Relaxed structures: Pm-3m VRh3(100) on Fm-3m NdS(100)

5 cells of VRh3(100) on 4 of NdS(100), with [02-1] along [011]; the film is strained by −3.8% and −3.8% in the plane and +3.4% along its normal. The learned potential PET-MAD placed the film on the substrate, for up to three pairs of terminations. DFT then relaxed up to 6 Å on each side of the interface, with the rest of the substrate held and the rest of the film rigid, and the same atoms of each slab alone.

The interface (20 Nd, 60 Rh, 20 S and 20 V atoms), relaxed in r2SCAN+rVV10:
120
Lattice="8.111 0 0 0 8.111 0 0 0 43.2" pbc="T T F"
S 2.029 2.035 7.41
S 6.084 2.035 7.41
S 2.029 6.091 7.41
S 6.084 6.091 7.41
Nd 0 0.007 7.668
Nd 4.055 0.007 7.668
Nd 0 4.062 7.668
Nd 4.055 4.062 7.668
S 0 0.006 10.498
S 4.055 0.006 10.498
Nd 2.029 2.033 10.48
Nd 6.085 2.033 10.48
S 0 4.062 10.498
S 4.055 4.062 10.498
Nd 2.029 6.089 10.48
Nd 6.085 6.089 10.48
Nd 0 0 13.437
Nd 4.056 0 13.437
S 2.028 2.028 13.437
S 6.083 2.028 13.437
Nd 0 4.056 13.437
Nd 4.056 4.056 13.437
S 2.028 6.083 13.437
S 6.083 6.083 13.437
Nd 2.03 2.019 16.242
Nd 6.082 2.024 16.271
S 4.055 4.052 16.347
Nd 2.027 6.08 16.267
Nd 6.085 6.075 16.265
S 4.06 8.103 16.347
S 8.108 8.105 16.35
S 0 4.049 16.353
S 2.048 2.008 19.041
S 6.075 2.015 19.071
S 2.025 6.069 19.053
S 6.098 6.07 19.109
Nd 4.051 4.06 19.349
Nd 4.06 8.096 19.348
Nd -0.001 4.016 19.363
Nd 0.021 8.105 19.358
Rh 6.038 2.14 21.389
Rh 1.981 6.204 21.359
Rh 2.71 0.499 21.901
Rh 0.334 1.438 21.895
Rh 3.639 2.88 21.921
Rh 1.269 3.82 21.913
Rh 6.873 4.594 21.922
Rh 4.413 5.38 21.922
Rh 7.665 7.043 21.943
Rh 5.216 7.826 21.941
Rh 6.83 0.635 23.732
V 4.392 1.278 23.694
V 7.689 3.039 23.674
Rh 5.267 3.686 23.726
V 2.871 4.563 23.704
Rh 0.462 5.434 23.736
V 6.037 6.206 23.73
Rh 3.512 6.996 23.729
V 1.113 7.864 23.69
Rh 1.979 2.156 23.797
Rh 2.805 0.534 25.707
Rh 0.365 1.34 25.71
Rh 6.042 2.156 25.737
Rh 3.61 2.974 25.703
Rh 1.171 3.779 25.709
Rh 6.861 4.592 25.676
Rh 4.425 5.395 25.672
Rh 1.988 6.212 25.737
Rh 7.663 7.029 25.677
Rh 5.228 7.831 25.672
Rh 6.855 0.534 27.626
V 4.421 1.345 27.626
Rh 1.988 2.156 27.626
V 7.666 2.967 27.626
Rh 5.232 3.778 27.626
V 2.799 4.59 27.626
Rh 0.366 5.401 27.626
V 6.043 6.212 27.626
Rh 3.61 7.023 27.626
V 1.177 7.834 27.626
Rh 2.799 0.534 29.574
Rh 0.366 1.345 29.574
Rh 6.043 2.156 29.574
Rh 3.61 2.967 29.574
Rh 1.177 3.778 29.574
Rh 6.855 4.59 29.574
Rh 4.421 5.401 29.574
Rh 1.988 6.212 29.574
Rh 7.666 7.023 29.574
Rh 5.232 7.834 29.574
V 4.424 1.347 31.444
V 7.668 2.969 31.444
V 2.802 4.591 31.444
V 6.046 6.213 31.444
V 1.179 7.835 31.444
Rh 6.853 0.532 31.518
Rh 1.986 2.155 31.518
Rh 5.231 3.777 31.518
Rh 0.364 5.399 31.518
Rh 3.609 7.021 31.518
Rh 2.797 0.532 33.464
Rh 0.365 1.343 33.463
Rh 6.042 2.155 33.464
Rh 3.609 2.965 33.463
Rh 1.175 3.777 33.464
Rh 6.853 4.587 33.463
Rh 4.419 5.399 33.464
Rh 1.987 6.21 33.463
Rh 7.664 7.021 33.464
Rh 5.231 7.832 33.463
V 4.429 1.344 35.275
V 7.673 2.966 35.275
V 2.807 4.589 35.275
V 6.051 6.211 35.275
V 1.185 7.833 35.275
Rh 6.848 0.536 35.423
Rh 1.981 2.159 35.423
Rh 5.226 3.781 35.423
Rh 0.359 5.403 35.423
Rh 3.604 7.025 35.423

The strained slab of Pm-3m VRh3(100) alone (60 Rh and 20 V atoms), relaxed in r2SCAN+rVV10:
80
Lattice="8.111 0 0 0 8.111 0 0 0 26.88" pbc="T T F"
Rh 2.818 0.471 6.648
Rh 0.385 1.283 6.648
Rh 6.063 2.094 6.648
Rh 3.629 2.905 6.648
Rh 1.196 3.716 6.648
Rh 6.874 4.527 6.648
Rh 4.441 5.338 6.648
Rh 2.007 6.149 6.648
Rh 7.685 6.96 6.648
Rh 5.252 7.771 6.648
V 4.441 1.282 8.411
V 7.685 2.905 8.411
V 2.818 4.527 8.411
V 6.063 6.149 8.411
V 1.196 7.771 8.411
Rh 6.874 0.471 8.549
Rh 2.007 2.094 8.549
Rh 5.251 3.716 8.549
Rh 0.385 5.338 8.549
Rh 3.629 6.96 8.549
Rh 2.818 0.471 10.466
Rh 0.385 1.283 10.465
Rh 6.063 2.094 10.465
Rh 3.629 2.905 10.465
Rh 1.196 3.716 10.465
Rh 6.874 4.527 10.465
Rh 4.441 5.338 10.465
Rh 2.007 6.149 10.465
Rh 7.685 6.96 10.466
Rh 5.252 7.771 10.465
Rh 6.874 0.471 12.397
V 4.441 1.283 12.397
Rh 2.007 2.094 12.397
V 7.685 2.905 12.397
Rh 5.252 3.716 12.397
V 2.818 4.527 12.397
Rh 0.385 5.338 12.397
V 6.063 6.149 12.397
Rh 3.629 6.96 12.397
V 1.196 7.771 12.397
Rh 2.818 0.471 14.345
Rh 0.385 1.283 14.345
Rh 6.063 2.094 14.345
Rh 3.629 2.905 14.345
Rh 1.196 3.716 14.345
Rh 6.874 4.527 14.345
Rh 4.441 5.338 14.345
Rh 2.007 6.149 14.345
Rh 7.685 6.96 14.345
Rh 5.252 7.771 14.345
V 4.443 1.284 16.215
V 7.688 2.906 16.215
V 2.821 4.528 16.215
V 6.065 6.151 16.215
V 1.199 7.773 16.215
Rh 6.872 0.47 16.289
Rh 2.006 2.092 16.289
Rh 5.25 3.714 16.289
Rh 0.384 5.337 16.289
Rh 3.628 6.959 16.289
Rh 2.817 0.47 18.235
Rh 0.384 1.28 18.234
Rh 6.061 2.092 18.235
Rh 3.628 2.903 18.234
Rh 1.194 3.714 18.235
Rh 6.873 4.525 18.234
Rh 4.439 5.337 18.235
Rh 2.006 6.147 18.234
Rh 7.683 6.959 18.235
Rh 5.25 7.769 18.234
V 4.448 1.282 20.046
V 7.693 2.904 20.046
V 2.826 4.526 20.046
V 6.07 6.148 20.046
V 1.204 7.77 20.046
Rh 6.867 0.474 20.194
Rh 2.001 2.096 20.194
Rh 5.245 3.718 20.194
Rh 0.378 5.341 20.194
Rh 3.623 6.963 20.194

The interface (20 Nd, 60 Rh, 20 S and 20 V atoms), relaxed in r2SCAN+rVV10:
120
Lattice="8.111 0 0 0 8.111 0 0 0 40.96" pbc="T T F"
S 2.029 2.035 6.546
S 6.084 2.035 6.546
S 2.029 6.091 6.546
S 6.084 6.091 6.546
Nd 0 0.007 6.805
Nd 4.055 0.007 6.805
Nd 0 4.062 6.805
Nd 4.055 4.062 6.805
S 0 0.006 9.634
S 4.055 0.006 9.634
Nd 2.029 2.033 9.616
Nd 6.085 2.033 9.616
S 0 4.062 9.634
S 4.055 4.062 9.634
Nd 2.029 6.089 9.616
Nd 6.085 6.089 9.616
Nd 0 0 12.573
Nd 4.056 0 12.573
S 2.028 2.028 12.573
S 6.083 2.028 12.573
Nd 0 4.056 12.573
Nd 4.056 4.056 12.573
S 2.028 6.083 12.573
S 6.083 6.083 12.573
S -0.001 4.049 15.373
S 4.055 4.049 15.388
S 4.055 8.105 15.373
Nd 2.027 2.016 15.474
Nd 6.088 2.021 15.474
Nd 2.022 6.076 15.474
Nd 6.082 6.082 15.474
S -0.001 8.104 15.452
Nd 4.054 4.043 18.239
Nd 8.11 4.043 18.186
Nd 4.054 8.099 18.186
Nd 8.11 8.099 18.302
S 2.052 2.013 18.436
S 6.085 2.041 18.436
S 2.024 6.046 18.435
S 6.057 6.074 18.436
Rh 5.713 0.818 20.601
Rh 0.833 2.38 20.6
Rh 7.275 5.698 20.601
Rh 2.395 7.261 20.6
V 3.222 1.666 20.8
V 6.428 3.207 20.799
V 1.68 4.872 20.8
V 4.886 6.414 20.8
Rh 4.054 4.04 20.905
V 8.11 8.095 21.166
Rh 8.11 4.039 22.545
Rh 4.054 8.095 22.545
Rh 1.659 0.791 22.675
Rh 7.302 1.644 22.675
Rh 4.865 2.387 22.712
Rh 2.402 3.228 22.712
Rh 5.706 4.851 22.712
Rh 3.243 5.691 22.712
Rh 0.806 6.435 22.675
Rh 6.449 7.287 22.675
Rh 5.663 0.785 24.64
Rh 0.8 2.43 24.64
Rh 4.054 4.039 24.642
Rh 7.308 5.648 24.64
Rh 2.445 7.293 24.64
V 3.247 1.613 24.711
V 6.48 3.232 24.711
V 1.629 4.846 24.711
V 4.861 6.465 24.711
V 8.11 8.095 24.692
Rh 1.621 0.795 26.593
Rh 7.298 1.606 26.593
Rh 4.865 2.417 26.593
Rh 2.432 3.228 26.593
Rh 8.11 4.039 26.593
Rh 5.676 4.85 26.593
Rh 3.243 5.661 26.593
Rh 0.81 6.472 26.593
Rh 6.487 7.283 26.593
Rh 4.054 8.095 26.593
Rh 5.676 0.795 28.541
V 3.243 1.606 28.541
Rh 0.81 2.417 28.541
V 6.487 3.228 28.541
Rh 4.054 4.039 28.541
V 1.621 4.85 28.541
Rh 7.298 5.661 28.541
V 4.865 6.472 28.541
Rh 2.432 7.283 28.541
V 8.11 8.095 28.541
Rh 1.62 0.794 30.452
Rh 7.298 1.605 30.452
Rh 4.864 2.416 30.452
Rh 2.432 3.227 30.452
Rh 8.109 4.039 30.452
Rh 5.676 4.849 30.452
Rh 3.242 5.661 30.452
Rh 0.809 6.471 30.452
Rh 6.486 7.283 30.452
Rh 4.054 8.094 30.452
Rh 5.675 0.794 32.388
Rh 0.808 2.417 32.388
Rh 4.053 4.039 32.388
Rh 7.297 5.661 32.388
Rh 2.43 7.283 32.388
V 3.243 1.605 32.459
V 6.487 3.227 32.459
V 1.621 4.849 32.459
V 4.865 6.472 32.459
V 8.109 8.094 32.459
Rh 1.622 0.795 34.252
Rh 7.299 1.605 34.252
Rh 4.867 2.417 34.252
Rh 2.433 3.228 34.252
Rh 0 4.039 34.252
Rh 5.677 4.85 34.252
Rh 3.244 5.662 34.252
Rh 0.811 6.472 34.252
Rh 6.489 7.284 34.252
Rh 4.055 8.094 34.252

The strained slab of Pm-3m VRh3(100) alone (60 Rh and 20 V atoms), relaxed in r2SCAN+rVV10:
80
Lattice="8.111 0 0 0 8.111 0 0 0 26.88" pbc="T T F"
Rh 5.661 0.792 6.655
Rh 0.79 2.414 6.655
Rh 4.037 4.038 6.655
Rh 7.281 5.658 6.655
Rh 2.414 7.279 6.655
V 3.254 1.594 6.856
V 6.498 3.216 6.856
V 1.632 4.838 6.856
V 4.877 6.46 6.856
V 0.01 8.082 6.856
Rh 1.619 0.787 8.618
Rh 7.296 1.598 8.62
Rh 4.863 2.409 8.618
Rh 2.43 3.22 8.618
Rh 8.108 4.032 8.62
Rh 5.674 4.842 8.62
Rh 3.241 5.654 8.62
Rh 0.807 6.464 8.62
Rh 6.486 7.276 8.619
Rh 4.052 8.087 8.618
Rh 5.675 0.786 10.588
V 3.243 1.598 10.644
Rh 0.809 2.409 10.588
V 6.488 3.22 10.644
Rh 4.053 4.03 10.588
V 1.621 4.842 10.644
Rh 7.297 5.653 10.588
V 4.865 6.464 10.644
Rh 2.431 7.276 10.588
V 8.11 8.087 10.644
Rh 1.62 0.787 12.534
Rh 7.298 1.598 12.534
Rh 4.864 2.409 12.534
Rh 2.431 3.22 12.534
Rh 8.109 4.031 12.534
Rh 5.675 4.842 12.534
Rh 3.242 5.653 12.534
Rh 0.809 6.464 12.534
Rh 6.486 7.275 12.534
Rh 4.053 8.086 12.534
Rh 5.675 0.787 14.482
V 3.242 1.598 14.482
Rh 0.809 2.409 14.482
V 6.486 3.22 14.482
Rh 4.053 4.031 14.482
V 1.62 4.842 14.482
Rh 7.298 5.653 14.482
V 4.864 6.464 14.482
Rh 2.431 7.275 14.482
V 8.109 8.086 14.482
Rh 1.619 0.786 16.393
Rh 7.297 1.597 16.393
Rh 4.863 2.408 16.393
Rh 2.431 3.219 16.393
Rh 8.108 4.031 16.393
Rh 5.675 4.841 16.393
Rh 3.241 5.653 16.393
Rh 0.808 6.463 16.393
Rh 6.486 7.275 16.393
Rh 4.053 8.086 16.393
Rh 5.674 0.786 18.329
Rh 0.807 2.409 18.329
Rh 4.052 4.031 18.329
Rh 7.296 5.653 18.329
Rh 2.429 7.275 18.329
V 3.242 1.597 18.4
V 6.486 3.219 18.4
V 1.62 4.841 18.4
V 4.864 6.464 18.4
V 8.108 8.086 18.4
Rh 1.621 0.787 20.193
Rh 7.298 1.597 20.193
Rh 4.866 2.409 20.193
Rh 2.432 3.22 20.193
Rh 8.11 4.031 20.193
Rh 5.676 4.842 20.193
Rh 3.243 5.654 20.193
Rh 0.81 6.464 20.193
Rh 6.488 7.276 20.193
Rh 4.054 8.086 20.193
